Relaxed point defects in TiO2 (P42/mnm)

Each is one defect in a periodic cell, named by the atoms that it adds and removes. Nearby atoms may have rearranged, and its site needn't be the most stable one. Unless it was free, the lattice is the bulk crystal's, which may come from another functional.

One O vacancy (O63Ti32, net moment 1.4 μB), relaxed in r2SCAN:
95
Lattice="0 9.1936 -5.9073 9.1936 0 -5.9073 0 -9.1936 -5.9073" pbc="T T T"
O 8.35 0.931 -16.302
O 7.793 -1.4 -14.804
O 7.788 3.191 -14.767
O 8.303 -3.696 -13.294
Ti 6.929 -2.265 -13.269
O 5.498 -0.891 -13.294
O 3.647 0.901 -13.282
O 8.295 0.893 -13.309
Ti 6.884 2.286 -13.29
O 8.268 5.481 -13.294
O 7.778 -5.981 -11.815
Ti 4.608 -4.585 -11.815
O 6.017 -3.176 -11.815
O 3.213 -1.415 -11.815
O 7.805 -1.389 -11.815
Ti 4.57 0.002 -11.815
Ti 9.189 -0.005 -11.815
O 5.987 1.388 -11.815
O 7.781 3.184 -11.815
Ti 9.19 4.585 -11.815
Ti 6.929 -2.265 -10.361
O 0.931 -0.844 -10.394
Ti 6.893 -6.896 -10.339
O 5.512 -5.482 -10.338
O 3.711 -3.682 -10.338
O 8.303 -3.696 -10.335
Ti 2.298 -2.3 -10.339
O 5.498 -0.891 -10.335
O 3.647 0.901 -10.347
O 8.295 0.893 -10.32
Ti 6.884 2.286 -10.339
O 5.467 3.675 -10.334
O 3.675 5.467 -10.334
O 8.268 5.481 -10.335
Ti 6.857 6.857 -10.272
Ti 2.446 2.446 -10.146
O 5.992 -7.807 -8.875
O 3.243 -5.95 -8.938
Ti 9.177 -4.602 -8.856
Ti 4.647 -4.547 -8.879
O 1.386 -3.201 -8.875
O 5.997 -3.196 -8.882
O 3.191 -1.406 -8.86
Ti 4.592 -0.016 -8.856
Ti 0.057 0.057 -8.868
O 1.414 1.414 -8.897
O 7.788 3.191 -8.862
Ti 9.177 4.592 -8.866
Ti 4.592 9.177 -8.866
O 7.793 -1.4 -8.825
O 5.992 1.386 -8.846
O 3.243 3.243 -8.784
Ti 4.647 4.647 -8.843
O 1.386 5.992 -8.846
O 5.997 5.997 -8.84
Ti 2.446 -6.747 -7.576
O 0.901 -5.547 -7.374
O 5.467 -5.518 -7.387
O 3.675 -3.727 -7.387
Ti 2.286 -2.309 -7.383
Ti 6.857 -2.336 -7.45
O 0.893 -0.899 -7.402
O 5.481 -0.925 -7.387
O 3.69 0.891 -7.378
Ti 6.893 2.298 -7.383
O 0.891 3.69 -7.378
O 5.512 3.711 -7.384
O 3.711 5.512 -7.384
Ti 2.298 6.893 -7.383
O 8.35 0.931 -7.328
Ti 2.281 2.281 -7.302
O 3.088 -6.105 -5.907
Ti 0.002 -4.624 -5.907
Ti 4.622 -4.571 -5.907
O 1.388 -3.207 -5.907
O 5.961 -3.232 -5.907
O 7.737 -1.457 -5.907
O 3.184 -1.412 -5.907
Ti 8.992 -0.201 -5.907
Ti 4.585 -0.004 -5.907
O 1.357 1.357 -5.907
O 5.999 1.382 -5.907
O 3.225 3.225 -5.907
O 1.382 5.999 -5.907
Ti 2.281 2.281 -4.513
O 0.901 -5.547 -4.44
Ti 2.286 -2.309 -4.432
O 0.893 -0.899 -4.413
O 5.481 -0.925 -4.427
O 3.69 0.891 -4.437
O 0.891 3.69 -4.437
O 3.191 -1.406 -2.955
Ti 0.057 0.057 -2.947
O 1.414 1.414 -2.918
O 0.931 -0.844 -1.42
